Relaxed structures from a DFT study of the ligand transfer F* + AlCl(CH3)2 → CH3* + AlFCl(CH3), which hands CH3 to a top Ga atom (originally bonded to 5 F) on GaF3(01-12) at its fivefold site

They can include metastable forms and reference structures, such as a clean host or a free molecule. Learned potentials proposed many of the starting structures, and made any amorphous part.

A slab (AlC2ClF144Ga48H6), relaxed in r2SCAN+rVV10 with the first 56 atoms held:
202
Lattice="14.2072 0 0 0.9766 14.1736 0 0 0 27.5" pbc="T T F"
F 6.819 0.623 6
F 13.922 0.623 6
F 3.511 4.167 6.001
F 10.614 4.166 6
F 7.306 7.71 6
F 14.411 7.71 6
F 3.999 11.253 6
F 11.103 11.253 6
F 2.131 0.551 7.268
F 9.235 0.551 7.268
F 4.355 1.89 7.332
F 11.459 1.89 7.331
F 5.927 4.095 7.269
F 13.031 4.095 7.268
F 1.047 5.433 7.332
F 8.151 5.433 7.331
F 2.62 7.638 7.269
F 9.723 7.638 7.268
F 4.843 8.977 7.332
F 11.947 8.977 7.331
F 6.415 11.182 7.269
F 13.519 11.181 7.269
F 1.536 12.52 7.332
F 8.639 12.52 7.331
Ga 0.254 0.226 7.605
Ga 7.357 0.226 7.605
Ga 4.05 3.77 7.606
Ga 11.153 3.77 7.605
Ga 0.742 7.313 7.606
Ga 7.846 7.313 7.605
Ga 4.538 10.857 7.605
Ga 11.642 10.857 7.605
Ga 3.792 0.278 8.02
Ga 10.896 0.278 8.02
Ga 0.484 3.821 8.02
Ga 7.588 3.821 8.02
Ga 4.28 7.365 8.02
Ga 11.384 7.365 8.02
Ga 0.973 10.908 8.02
Ga 8.076 10.908 8.02
F 7.137 2.047 8.249
F 14.241 2.047 8.249
F 2.252 3.317 8.225
F 9.355 3.317 8.225
F 3.829 5.591 8.25
F 10.933 5.591 8.249
F 6.048 6.86 8.226
F 13.151 6.86 8.225
F 7.626 9.134 8.249
F 14.729 9.134 8.25
F 2.74 10.403 8.225
F 9.844 10.403 8.225
F 4.318 12.678 8.249
F 11.421 12.678 8.249
F 6.536 13.947 8.225
F 13.639 13.947 8.225
F 4.571 3.45 9.467
F 11.675 3.438 9.459
F 1.268 6.986 9.463
F 8.369 6.986 9.463
F 5.067 10.533 9.461
F 12.126 10.566 9.516
F 1.755 14.081 9.464
F 8.853 14.081 9.468
F 3.42 0.883 9.709
F 10.52 0.864 9.714
F 7.211 4.423 9.709
F 14.317 4.424 9.71
F 3.908 7.966 9.711
F 10.992 7.976 9.697
F 7.728 11.515 9.713
F 14.815 11.508 9.709
F 12.871 0.887 10.848
F 11.908 5.775 10.835
F 13.365 7.961 10.839
F 2.959 11.519 10.847
F 5.766 0.894 10.86
F 1.012 2.248 10.873
F 8.113 2.247 10.874
F 2.46 4.434 10.861
F 9.561 4.431 10.854
F 4.809 5.789 10.876
F 6.26 7.972 10.86
F 1.524 9.318 10.869
F 8.61 9.328 10.87
F 5.302 12.878 10.868
F 12.399 12.858 10.945
F 10.074 11.523 10.956
Ga 0.464 0.467 11.216
Ga 7.569 0.468 11.221
Ga 4.263 4.013 11.219
Ga 11.364 4.004 11.206
Ga 0.962 7.555 11.214
Ga 8.065 7.555 11.212
Ga 4.758 11.101 11.211
Ga 11.873 11.084 11.336
Ga 11.618 7.546 11.435
Ga 4.025 0.475 11.479
Ga 11.128 0.469 11.481
Ga 0.717 4.017 11.479
Ga 7.819 4.017 11.478
Ga 4.515 7.563 11.479
Ga 1.22 11.098 11.475
Ga 8.315 11.105 11.485
F 2.217 0.059 11.824
F 9.314 0.062 11.836
F 3.73 2.306 11.84
F 10.828 2.305 11.826
F 6.011 3.603 11.833
F 13.112 3.604 11.827
F 0.426 5.847 11.837
F 7.529 5.847 11.838
F 2.707 7.137 11.832
F 9.813 7.128 11.822
F 4.226 9.39 11.838
F 13.644 10.628 11.817
F 6.503 10.678 11.813
F 0.916 12.928 11.829
F 8.005 12.936 11.842
F 11.326 9.342 11.862
F 0.108 1.12 12.979
F 7.194 1.116 12.986
F 3.896 4.652 12.99
F 10.995 4.655 12.975
F 0.572 8.181 12.994
F 7.705 8.189 12.985
F 4.399 11.739 12.977
F 11.614 11.6 13.148
F 4.557 0.138 13.238
F 11.69 0.169 13.221
F 1.256 3.696 13.24
F 8.356 3.681 13.238
F 12.179 7.129 13.176
F 5.059 7.221 13.233
F 1.781 10.738 13.216
F 8.822 10.744 13.236
F 9.572 1.079 14.431
F 11.982 2.445 14.431
F 13.372 4.592 14.445
F 2.967 8.117 14.429
F 13.918 11.643 14.433
F 6.764 11.665 14.428
F 2.059 13.081 14.376
F 2.478 1.035 14.478
F 4.844 2.447 14.474
F 6.269 4.568 14.477
F 1.525 6.005 14.513
F 8.648 5.984 14.466
F 10.081 8.075 14.496
F 12.417 9.425 14.468
F 5.371 9.523 14.476
F 9.131 13.083 14.478
Ga 0.674 0.685 14.667
Ga 7.784 0.706 14.669
Ga 4.463 4.24 14.681
Ga 11.58 4.222 14.653
Ga 1.167 7.807 14.682
Ga 8.246 7.773 14.676
Ga 4.971 11.325 14.666
Ga 11.891 7.707 14.97
Ga 12.146 11.269 14.975
Ga 4.28 0.675 15.101
Ga 11.38 0.69 15.071
Ga 0.961 4.217 15.102
Ga 8.075 4.217 15.095
Ga 4.761 7.771 15.086
Ga 1.484 11.336 15.062
Ga 8.559 11.312 15.079
F 3.335 10.847 15.332
F 10.354 10.818 15.343
F 11.82 13.083 15.345
F 13.243 0.23 15.361
F 6.138 0.256 15.367
F 0.503 2.369 15.418
F 7.616 2.379 15.445
F 2.815 3.8 15.382
F 9.943 3.8 15.366
F 4.3 5.919 15.427
F 11.428 5.917 15.424
F 6.609 7.31 15.375
F 13.712 7.355 15.408
F 8.1 9.433 15.441
F 4.805 12.997 15.434
F 1.026 9.471 15.452
F 3.947 1.251 16.709
F 11.067 1.321 16.666
F 0.572 4.772 16.706
F 7.765 4.807 16.704
F 11.452 8.169 16.709
F 4.391 8.327 16.693
F 8.16 11.848 16.69
F 1.317 12.003 16.663
Cl 12.764 10.914 17.148
H 9.397 10.178 18.107
Al 11.738 9.122 18.231
H 14.03 8.03 18.488
C 10.002 9.68 18.868
C 13.186 8.232 19.153
H 9.427 8.829 19.244
H 12.863 7.27 19.56
H 10.098 10.384 19.699
H 13.573 8.818 19.99

A slab (AlC2ClF144Ga48H6), relaxed in r2SCAN+rVV10 with the first 56 atoms held:
202
Lattice="14.2072 0 0 0.9766 14.1736 0 0 0 27.5" pbc="T T F"
F 6.819 0.623 6
F 13.922 0.623 6
F 3.511 4.167 6.001
F 10.614 4.166 6
F 7.306 7.71 6
F 14.411 7.71 6
F 3.999 11.253 6
F 11.103 11.253 6
F 2.131 0.551 7.268
F 9.235 0.551 7.268
F 4.355 1.89 7.332
F 11.459 1.89 7.331
F 5.927 4.095 7.269
F 13.031 4.095 7.268
F 1.047 5.433 7.332
F 8.151 5.433 7.331
F 2.62 7.638 7.269
F 9.723 7.638 7.268
F 4.843 8.977 7.332
F 11.947 8.977 7.331
F 6.415 11.182 7.269
F 13.519 11.181 7.269
F 1.536 12.52 7.332
F 8.639 12.52 7.331
Ga 0.254 0.226 7.605
Ga 7.357 0.226 7.605
Ga 4.05 3.77 7.606
Ga 11.153 3.77 7.605
Ga 0.742 7.313 7.606
Ga 7.846 7.313 7.605
Ga 4.538 10.857 7.605
Ga 11.642 10.857 7.605
Ga 3.792 0.278 8.02
Ga 10.896 0.278 8.02
Ga 0.484 3.821 8.02
Ga 7.588 3.821 8.02
Ga 4.28 7.365 8.02
Ga 11.384 7.365 8.02
Ga 0.973 10.908 8.02
Ga 8.076 10.908 8.02
F 7.137 2.047 8.249
F 14.241 2.047 8.249
F 2.252 3.317 8.225
F 9.355 3.317 8.225
F 3.829 5.591 8.25
F 10.933 5.591 8.249
F 6.048 6.86 8.226
F 13.151 6.86 8.225
F 7.626 9.134 8.249
F 14.729 9.134 8.25
F 2.74 10.403 8.225
F 9.844 10.403 8.225
F 4.318 12.678 8.249
F 11.421 12.678 8.249
F 6.536 13.947 8.225
F 13.639 13.947 8.225
F 4.571 3.45 9.467
F 11.675 3.438 9.459
F 1.268 6.985 9.463
F 8.369 6.987 9.463
F 5.066 10.533 9.461
F 12.126 10.566 9.517
F 1.754 14.081 9.464
F 8.853 14.082 9.467
F 3.419 0.883 9.709
F 10.52 0.864 9.714
F 7.211 4.425 9.709
F 14.317 4.424 9.709
F 3.91 7.966 9.711
F 10.993 7.974 9.699
F 7.728 11.516 9.712
F 14.814 11.508 9.709
F 12.87 0.886 10.848
F 11.908 5.776 10.838
F 13.365 7.96 10.843
F 2.957 11.518 10.846
F 5.765 0.894 10.858
F 1.011 2.247 10.872
F 8.113 2.248 10.872
F 2.46 4.433 10.86
F 9.561 4.433 10.854
F 4.81 5.789 10.876
F 6.262 7.973 10.862
F 1.523 9.318 10.869
F 8.611 9.329 10.869
F 5.301 12.878 10.867
F 12.398 12.857 10.947
F 10.073 11.524 10.955
Ga 0.464 0.466 11.217
Ga 7.568 0.469 11.22
Ga 4.263 4.013 11.219
Ga 11.364 4.005 11.206
Ga 0.963 7.554 11.214
Ga 8.067 7.556 11.213
Ga 4.757 11.101 11.211
Ga 11.872 11.084 11.336
Ga 11.618 7.546 11.438
Ga 4.024 0.476 11.479
Ga 11.127 0.469 11.481
Ga 0.717 4.017 11.477
Ga 7.819 4.019 11.477
Ga 4.516 7.563 11.48
Ga 1.219 11.098 11.475
Ga 8.314 11.107 11.484
F 2.216 0.058 11.823
F 9.313 0.063 11.835
F 3.73 2.306 11.839
F 10.828 2.306 11.827
F 6.011 3.604 11.833
F 13.113 3.603 11.827
F 0.427 5.846 11.838
F 7.529 5.848 11.837
F 2.708 7.136 11.832
F 9.813 7.13 11.828
F 4.226 9.389 11.838
F 13.642 10.628 11.818
F 6.502 10.677 11.81
F 0.916 12.927 11.829
F 8.003 12.937 11.84
F 11.325 9.343 11.863
F 0.107 1.119 12.979
F 7.191 1.12 12.983
F 3.897 4.651 12.99
F 10.996 4.654 12.975
F 0.574 8.18 12.993
F 7.712 8.192 12.987
F 4.394 11.739 12.975
F 4.555 0.139 13.237
F 11.69 0.17 13.221
F 1.258 3.693 13.237
F 8.357 3.681 13.236
F 12.17 7.132 13.184
F 5.064 7.22 13.233
F 1.778 10.739 13.217
F 8.825 10.746 13.233
F 11.612 11.597 13.15
F 9.57 1.084 14.425
F 11.984 2.445 14.433
F 13.375 4.592 14.44
F 2.974 8.119 14.423
F 13.914 11.639 14.439
F 6.759 11.668 14.409
F 2.053 13.08 14.383
F 2.475 1.034 14.478
F 4.844 2.446 14.476
F 6.27 4.569 14.476
F 1.538 6.001 14.505
F 8.647 5.988 14.457
F 12.411 9.423 14.478
F 5.37 9.522 14.478
F 9.131 13.088 14.466
F 10.083 8.076 14.55
Ga 0.671 0.685 14.669
Ga 7.783 0.71 14.666
Ga 4.464 4.24 14.68
Ga 11.582 4.222 14.652
Ga 1.176 7.803 14.678
Ga 8.246 7.776 14.681
Ga 4.97 11.326 14.663
Ga 11.903 7.702 14.986
Ga 12.139 11.27 14.978
Ga 4.278 0.674 15.101
Ga 11.376 0.692 15.07
Ga 0.965 4.218 15.097
Ga 8.077 4.221 15.092
Ga 4.764 7.77 15.087
Ga 1.481 11.333 15.065
Ga 8.551 11.32 15.074
F 3.333 10.848 15.331
F 10.344 10.824 15.349
F 11.813 13.086 15.342
F 13.239 0.233 15.365
F 6.137 0.26 15.365
F 0.503 2.372 15.418
F 7.616 2.383 15.443
F 2.817 3.797 15.382
F 9.944 3.8 15.362
F 4.301 5.918 15.428
F 11.433 5.911 15.43
F 6.611 7.311 15.382
F 13.726 7.342 15.4
F 8.084 9.444 15.431
F 1.027 9.467 15.448
F 4.806 12.996 15.434
F 3.941 1.243 16.71
F 11.054 1.32 16.664
F 0.578 4.78 16.699
F 7.771 4.817 16.699
F 11.528 8.14 16.746
F 4.389 8.321 16.694
F 8.135 11.884 16.671
F 1.313 11.992 16.669
Cl 12.744 10.91 17.15
H 9.048 9.124 18.057
Al 11.603 9.182 18.235
H 9.575 10.755 18.403
C 9.781 9.706 18.625
H 13.205 7.4 19.109
C 12.943 8.42 19.408
H 13.872 8.995 19.418
H 9.551 9.547 19.682
H 12.587 8.368 20.44

A slab (AlC2ClF144Ga48H6), relaxed in r2SCAN+rVV10 with the first 56 atoms held:
202
Lattice="14.2072 0 0 0.9766 14.1736 0 0 0 27.5" pbc="T T F"
F 6.819 0.623 6
F 13.922 0.623 6
F 3.511 4.167 6.001
F 10.614 4.166 6
F 7.306 7.71 6
F 14.411 7.71 6
F 3.999 11.253 6
F 11.103 11.253 6
F 2.131 0.551 7.268
F 9.235 0.551 7.268
F 4.355 1.89 7.332
F 11.459 1.89 7.331
F 5.927 4.095 7.269
F 13.031 4.095 7.268
F 1.047 5.433 7.332
F 8.151 5.433 7.331
F 2.62 7.638 7.269
F 9.723 7.638 7.268
F 4.843 8.977 7.332
F 11.947 8.977 7.331
F 6.415 11.182 7.269
F 13.519 11.181 7.269
F 1.536 12.52 7.332
F 8.639 12.52 7.331
Ga 0.254 0.226 7.605
Ga 7.357 0.226 7.605
Ga 4.05 3.77 7.606
Ga 11.153 3.77 7.605
Ga 0.742 7.313 7.606
Ga 7.846 7.313 7.605
Ga 4.538 10.857 7.605
Ga 11.642 10.857 7.605
Ga 3.792 0.278 8.02
Ga 10.896 0.278 8.02
Ga 0.484 3.821 8.02
Ga 7.588 3.821 8.02
Ga 4.28 7.365 8.02
Ga 11.384 7.365 8.02
Ga 0.973 10.908 8.02
Ga 8.076 10.908 8.02
F 7.137 2.047 8.249
F 14.241 2.047 8.249
F 2.252 3.317 8.225
F 9.355 3.317 8.225
F 3.829 5.591 8.25
F 10.933 5.591 8.249
F 6.048 6.86 8.226
F 13.151 6.86 8.225
F 7.626 9.134 8.249
F 14.729 9.134 8.25
F 2.74 10.403 8.225
F 9.844 10.403 8.225
F 4.318 12.678 8.249
F 11.421 12.678 8.249
F 6.536 13.947 8.225
F 13.639 13.947 8.225
F 4.568 3.449 9.468
F 11.676 3.442 9.46
F 1.266 6.983 9.463
F 8.363 6.99 9.465
F 5.07 10.532 9.458
F 12.13 10.571 9.517
F 1.758 14.074 9.463
F 8.853 14.081 9.468
F 3.417 0.881 9.71
F 10.522 0.863 9.714
F 7.209 4.421 9.709
F 14.32 4.421 9.711
F 3.906 7.966 9.71
F 11.014 7.957 9.711
F 7.726 11.514 9.713
F 14.796 11.536 9.693
F 12.876 0.877 10.848
F 1.52 9.32 10.838
F 2.96 11.522 10.819
F 5.764 0.892 10.858
F 1.014 2.24 10.876
F 8.112 2.245 10.875
F 2.459 4.429 10.863
F 9.56 4.429 10.852
F 4.805 5.79 10.879
F 11.918 5.776 10.863
F 6.254 7.974 10.86
F 13.365 7.962 10.859
F 8.605 9.33 10.872
F 5.299 12.878 10.872
F 12.405 12.86 10.945
F 10.074 11.53 10.956
Ga 0.467 0.463 11.211
Ga 7.57 0.468 11.222
Ga 4.263 4.013 11.22
Ga 11.365 4.007 11.21
Ga 0.959 7.553 11.212
Ga 8.063 7.556 11.218
Ga 4.758 11.101 11.205
Ga 11.872 11.085 11.337
Ga 1.217 11.098 11.424
Ga 4.026 0.478 11.478
Ga 11.127 0.469 11.483
Ga 0.716 4.015 11.481
Ga 7.819 4.018 11.478
Ga 11.62 7.545 11.481
Ga 4.514 7.565 11.479
Ga 8.315 11.106 11.485
F 2.217 0.054 11.826
F 9.314 0.061 11.839
F 3.73 2.304 11.844
F 10.83 2.303 11.824
F 6.008 3.598 11.829
F 13.115 3.591 11.824
F 0.43 5.844 11.841
F 7.521 5.845 11.835
F 2.705 7.145 11.831
F 9.806 7.12 11.818
F 4.218 9.395 11.834
F 13.655 10.636 11.817
F 6.497 10.683 11.815
F 0.938 12.92 11.844
F 8.001 12.938 11.837
F 11.32 9.354 11.858
F 0.099 1.096 12.985
F 7.185 1.113 12.986
F 3.894 4.649 12.992
F 10.993 4.64 12.977
F 0.6 8.201 12.985
F 7.681 8.18 12.985
F 4.372 11.738 12.977
F 11.646 11.615 13.145
F 4.552 0.135 13.24
F 11.699 0.187 13.224
F 1.257 3.667 13.236
F 8.35 3.681 13.236
F 5.033 7.23 13.244
F 12.168 7.173 13.229
F 1.817 10.737 13.162
F 8.821 10.751 13.232
F 2.463 1.019 14.446
F 9.564 1.084 14.436
F 13.381 4.573 14.437
F 10.06 8.103 14.41
F 6.762 11.674 14.402
F 4.839 2.443 14.5
F 11.979 2.449 14.464
F 6.262 4.571 14.455
F 1.546 5.985 14.454
F 8.641 5.984 14.487
F 2.95 8.119 14.483
F 5.337 9.533 14.478
F 12.464 9.463 14.459
F 13.952 11.686 14.478
F 2.051 13.069 14.528
F 9.12 13.09 14.476
Ga 0.663 0.719 14.676
Ga 7.772 0.707 14.672
Ga 4.465 4.247 14.683
Ga 11.573 4.235 14.665
Ga 1.15 7.777 14.676
Ga 8.265 7.787 14.677
Ga 4.98 11.332 14.654
Ga 1.503 11.287 14.956
Ga 12.145 11.258 14.981
Ga 4.272 0.676 15.098
Ga 11.364 0.698 15.073
Ga 0.964 4.234 15.089
Ga 8.071 4.221 15.098
Ga 4.766 7.765 15.105
Ga 11.859 7.758 15.075
Ga 8.557 11.312 15.084
F 10.348 10.835 15.323
F 11.827 13.084 15.315
F 13.249 0.238 15.388
F 6.12 0.259 15.375
F 0.513 2.384 15.446
F 7.598 2.376 15.438
F 2.819 3.797 15.375
F 9.925 3.78 15.36
F 4.302 5.921 15.445
F 11.421 5.895 15.419
F 6.612 7.326 15.368
F 13.739 7.344 15.407
F 1.008 9.499 15.398
F 8.074 9.452 15.429
F 3.313 10.88 15.352
F 4.797 12.987 15.436
F 3.866 1.2 16.708
F 11.068 1.278 16.69
F 0.617 4.809 16.694
F 7.702 4.774 16.706
F 11.417 8.19 16.702
F 4.403 8.354 16.705
F 1.266 11.831 16.713
F 8.124 11.872 16.676
Cl 12.583 10.938 17.206
H 14.697 8.636 18.114
H 2.143 9.262 18.082
Al 14.671 11.191 18.217
C 1.152 9.403 18.527
H 14.074 13.574 18.88
C 14.51 12.714 19.394
H 1.255 9.188 19.593
H 1.277 13.023 19.785
H 13.874 12.501 20.257

A slab (CF143Ga48H3), relaxed in r2SCAN+rVV10 with the first 56 atoms held:
195
Lattice="14.2072 0 0 0.9766 14.1736 0 0 0 27.5" pbc="T T F"
F 6.819 0.623 6
F 13.922 0.623 6
F 3.511 4.167 6.001
F 10.614 4.166 6
F 7.306 7.71 6
F 14.411 7.71 6
F 3.999 11.253 6
F 11.103 11.253 6
F 2.131 0.551 7.268
F 9.235 0.551 7.268
F 4.355 1.89 7.332
F 11.459 1.89 7.331
F 5.927 4.095 7.269
F 13.031 4.095 7.268
F 1.047 5.433 7.332
F 8.151 5.433 7.331
F 2.62 7.638 7.269
F 9.723 7.638 7.268
F 4.843 8.977 7.332
F 11.947 8.977 7.331
F 6.415 11.182 7.269
F 13.519 11.181 7.269
F 1.536 12.52 7.332
F 8.639 12.52 7.331
Ga 0.254 0.226 7.605
Ga 7.357 0.226 7.605
Ga 4.05 3.77 7.606
Ga 11.153 3.77 7.605
Ga 0.742 7.313 7.606
Ga 7.846 7.313 7.605
Ga 4.538 10.857 7.605
Ga 11.642 10.857 7.605
Ga 3.792 0.278 8.02
Ga 10.896 0.278 8.02
Ga 0.484 3.821 8.02
Ga 7.588 3.821 8.02
Ga 4.28 7.365 8.02
Ga 11.384 7.365 8.02
Ga 0.973 10.908 8.02
Ga 8.076 10.908 8.02
F 7.137 2.047 8.249
F 14.241 2.047 8.249
F 2.252 3.317 8.225
F 9.355 3.317 8.225
F 3.829 5.591 8.25
F 10.933 5.591 8.249
F 6.048 6.86 8.226
F 13.151 6.86 8.225
F 7.626 9.134 8.249
F 14.729 9.134 8.25
F 2.74 10.403 8.225
F 9.844 10.403 8.225
F 4.318 12.678 8.249
F 11.421 12.678 8.249
F 6.536 13.947 8.225
F 13.639 13.947 8.225
F 4.578 3.445 9.463
F 11.668 3.436 9.457
F 1.214 7.048 9.543
F 8.383 6.994 9.467
F 5.068 10.539 9.462
F 12.156 10.529 9.473
F 1.748 14.068 9.459
F 8.854 14.081 9.467
F 3.418 0.88 9.709
F 10.513 0.875 9.71
F 7.217 4.434 9.708
F 14.314 4.407 9.709
F 3.937 7.969 9.712
F 10.986 8.026 9.676
F 7.709 11.516 9.709
F 14.796 11.478 9.717
F 11.898 5.787 10.81
F 2.947 11.512 10.837
F 5.768 0.891 10.859
F 12.858 0.886 10.852
F 1.008 2.228 10.851
F 8.118 2.252 10.872
F 2.464 4.417 10.856
F 9.565 4.436 10.855
F 4.847 5.779 10.861
F 6.287 7.991 10.874
F 13.382 7.996 10.937
F 8.619 9.34 10.874
F 10.053 11.511 10.865
F 5.299 12.877 10.872
F 12.386 12.871 10.887
F 1.497 9.307 10.994
Ga 0.462 0.462 11.209
Ga 7.568 0.477 11.217
Ga 4.268 4.018 11.213
Ga 11.369 4.007 11.204
Ga 8.076 7.563 11.217
Ga 4.745 11.098 11.214
Ga 11.856 11.094 11.223
Ga 0.975 7.537 11.414
Ga 11.625 7.568 11.372
Ga 4.021 0.475 11.479
Ga 11.123 0.477 11.479
Ga 0.721 3.995 11.477
Ga 7.821 4.026 11.472
Ga 4.532 7.554 11.482
Ga 1.206 11.099 11.485
Ga 8.305 11.114 11.48
F 2.213 0.052 11.823
F 9.312 0.059 11.83
F 3.741 2.305 11.835
F 10.82 2.305 11.837
F 6.021 3.603 11.831
F 13.101 3.58 11.811
F 14.592 5.794 11.843
F 7.551 5.859 11.846
F 2.758 7.07 11.823
F 9.838 7.155 11.82
F 4.235 9.386 11.832
F 6.504 10.69 11.824
F 13.59 10.69 11.846
F 0.893 12.934 11.811
F 8.018 12.941 11.844
F 11.33 9.373 11.864
F 0.08 1.088 12.973
F 7.205 1.126 12.988
F 3.907 4.652 12.983
F 10.998 4.66 12.974
F 7.826 8.22 13.012
F 11.446 11.703 13.002
F 4.384 11.752 12.975
F 12.136 7.136 13.126
F 4.572 0.146 13.234
F 11.638 0.114 13.238
F 1.243 3.584 13.214
F 8.367 3.691 13.233
F 5.167 7.213 13.201
F 0.683 7.995 13.226
F 1.769 10.84 13.22
F 8.848 10.788 13.244
F 3.081 8.159 14.327
F 2.477 1.032 14.436
F 11.965 2.424 14.427
F 13.345 4.589 14.411
F 1.505 5.872 14.384
F 8.71 6.017 14.418
F 5.408 9.568 14.415
F 6.751 11.711 14.433
F 13.795 11.676 14.427
F 9.573 1.049 14.461
F 4.856 2.46 14.476
F 6.281 4.576 14.476
F 2.033 13.08 14.455
F 9.131 13.101 14.497
Ga 0.67 0.692 14.662
Ga 7.77 0.732 14.682
Ga 11.581 4.21 14.653
Ga 4.46 4.26 14.68
Ga 8.26 7.775 14.724
F 12.31 9.498 14.682
Ga 4.944 11.336 14.667
Ga 12.024 11.37 14.696
Ga 11.938 7.646 14.863
F 10.14 8.097 14.944
Ga 4.773 7.811 15.037
Ga 4.267 0.694 15.088
Ga 11.383 0.689 15.094
Ga 0.975 4.22 15.065
Ga 8.085 4.246 15.073
Ga 1.438 11.313 15.08
Ga 8.519 11.35 15.086
Ga 1.39 7.684 15.172
F 0.883 9.568 15.284
F 13.223 0.237 15.355
F 6.133 0.279 15.38
F 0.505 2.357 15.409
F 7.628 2.409 15.45
F 2.837 3.79 15.403
F 9.945 3.79 15.358
F 4.327 5.946 15.411
F 11.386 5.92 15.435
F 6.634 7.301 15.367
F 8.104 9.471 15.415
F 3.315 10.879 15.376
F 10.384 10.926 15.413
F 4.797 13.014 15.426
F 11.865 13.034 15.471
F 13.521 7.392 15.59
F 3.918 1.249 16.699
F 11.039 1.302 16.687
F 0.488 4.656 16.683
F 7.821 4.893 16.668
F 4.596 8.429 16.659
F 8.166 11.853 16.714
F 1.087 11.953 16.665
C 1.805 7.376 17.042
H 2.55 6.591 17.152
H 2.197 8.301 17.459
H 0.898 7.072 17.556
